Relaxed surfaces of LaNb3O6 (P63/mcm)

Miller indices refer to the conventional cell with roughly a = 5.1 Å, c = 12.2 Å. A slab's termination, or an adsorbate's site, needn't be the most stable one. Unless it was free, the lattice is the bulk crystal's, which may come from another functional.

A (0001) slab with Nb3O6 beyond the crystal's formula (2 La, 9 Nb and 18 O atoms, net moment 1.1 μB), relaxed in r2SCAN:
29
Lattice="5.0661 0 0 -2.5331 4.3874 0 0 0 30.5115" pbc="T T F"
O 3.422 0 7.947
O 0.822 1.424 7.947
O -1.711 2.963 7.947
Nb 1.758 0 9.095
Nb -0.879 1.522 9.095
Nb 1.654 2.865 9.095
O 3.417 0 10.41
O 0.824 1.428 10.41
O -1.709 2.959 10.41
La 0 0 12.177
O 1.674 0 13.96
O -0.837 1.45 13.96
O 1.696 2.937 13.96
Nb 3.361 0 15.256
Nb 0.853 1.477 15.256
Nb -1.68 2.911 15.256
O 1.674 0 16.552
O -0.837 1.45 16.552
O 1.696 2.937 16.552
La 0 0 18.334
O 3.417 0 20.101
O 0.824 1.428 20.101
O -1.709 2.959 20.101
Nb 1.758 0 21.417
Nb -0.879 1.522 21.417
Nb 1.654 2.865 21.417
O 3.422 0 22.565
O 0.822 1.424 22.565
O -1.711 2.963 22.565

A (0001) slab (4 La, 12 Nb and 24 O atoms, net moment 0.7 μB), relaxed in r2SCAN:
40
Lattice="5.0661 0 0 0 8.7748 0 0 0 27.9114" pbc="T T F"
La 0.024 0 8.112
O 1.703 0 9.575
O 4.235 1.442 9.561
O 4.235 7.333 9.561
O 1.682 2.899 9.656
O 4.212 4.387 9.654
O 1.682 5.876 9.656
Nb 3.363 0 10.917
Nb 0.866 1.496 10.918
Nb 3.374 2.934 10.856
Nb 0.828 4.387 10.852
Nb 3.374 5.841 10.856
Nb 0.866 7.279 10.918
O 1.676 0 12.211
O 4.221 1.463 12.188
O 1.705 2.952 12.183
O 4.212 4.387 12.17
O 1.705 5.822 12.183
O 4.221 7.311 12.188
La 2.564 4.387 13.943
La 5.036 0 13.969
O 3.387 0 15.742
O 0.828 1.435 15.728
O 3.378 2.924 15.724
O 0.857 4.387 15.701
O 3.378 5.851 15.724
O 0.828 7.34 15.728
Nb 1.667 2.891 16.994
Nb 4.236 4.387 16.994
Nb 1.667 5.883 16.994
Nb 1.705 0 17.06
Nb 4.226 1.453 17.056
Nb 4.226 7.321 17.056
O 3.387 0 18.257
O 0.851 1.489 18.255
O 0.831 4.387 18.337
O 0.851 7.286 18.255
O 3.365 2.946 18.35
O 3.365 5.829 18.35
La 2.509 4.387 19.799

A (0001) slab with La2O2 beyond the crystal's formula (6 La, 12 Nb and 26 O atoms), relaxed in r2SCAN:
44
Lattice="5.0661 0 0 0 8.7748 0 0 0 31.4471" pbc="T T F"
O 1.4 7.268 8.65
La 1.97 5.394 9.489
La 0.114 8.721 9.628
O 0.85 1.412 11.321
O 3.412 8.746 11.332
O 3.371 2.938 11.381
O 0.865 4.427 11.357
O 3.339 5.855 11.363
O 0.835 7.288 11.374
Nb 4.215 1.476 12.634
Nb 1.697 2.908 12.618
Nb 4.224 4.369 12.634
Nb 1.678 5.85 12.706
Nb 4.212 7.293 12.675
Nb 1.715 8.768 12.659
O 0.845 1.448 13.932
O 3.365 2.931 13.939
O 3.396 0.002 13.956
O 0.85 4.355 13.952
O 3.383 5.824 13.972
O 0.838 7.326 13.978
La 0 0 15.724
La 2.533 4.387 15.724
O 4.229 1.449 17.469
O 1.684 2.951 17.475
O 4.216 4.419 17.496
O 1.701 5.844 17.508
O 4.221 7.327 17.515
O 1.67 8.773 17.491
Nb 3.388 2.924 18.741
Nb 3.351 0.007 18.788
Nb 0.854 1.481 18.772
Nb 0.842 4.406 18.813
Nb 3.369 5.867 18.829
Nb 0.851 7.299 18.813
O 1.654 0.029 20.115
O 4.231 1.486 20.073
O 1.727 2.919 20.084
O 4.201 4.347 20.09
O 1.695 5.837 20.067
O 4.216 7.362 20.126
La 4.953 0.054 21.819
La 3.096 3.38 21.958
O 3.666 1.507 22.797

A (0001) slab with La2O2 beyond the crystal's formula (6 La, 12 Nb and 26 O atoms, net moment 0.4 μB), relaxed in r2SCAN:
44
Lattice="5.0661 0 0 0 8.7748 0 0 0 31.4471" pbc="T T F"
O 1.451 7.365 8.652
La 1.957 5.469 9.493
La 0.09 8.747 9.625
O 0.847 1.416 11.32
O 3.408 8.748 11.337
O 3.372 2.936 11.381
O 0.866 4.431 11.357
O 3.336 5.86 11.368
O 0.832 7.287 11.366
Nb 4.213 1.478 12.636
Nb 1.695 2.911 12.617
Nb 4.223 4.37 12.633
Nb 1.676 5.851 12.708
Nb 4.211 7.295 12.676
Nb 1.713 8.769 12.657
O 0.844 1.449 13.931
O 3.364 2.932 13.939
O 3.393 0.003 13.957
O 0.849 4.356 13.952
O 3.382 5.825 13.973
O 0.836 7.328 13.977
La 0 0 15.724
La 2.533 4.387 15.724
O 4.23 1.447 17.47
O 1.684 2.95 17.474
O 4.217 4.418 17.495
O 1.702 5.842 17.508
O 4.222 7.325 17.516
O 1.673 8.772 17.49
Nb 3.39 2.924 18.739
Nb 3.353 0.006 18.79
Nb 0.855 1.48 18.771
Nb 0.843 4.405 18.814
Nb 3.371 5.864 18.83
Nb 0.853 7.297 18.811
O 1.658 0.027 20.11
O 4.234 1.488 20.081
O 1.73 2.915 20.079
O 4.2 4.344 20.09
O 1.694 5.839 20.066
O 4.22 7.358 20.127
La 4.976 0.027 21.822
La 3.109 3.306 21.954
O 3.615 1.41 22.795
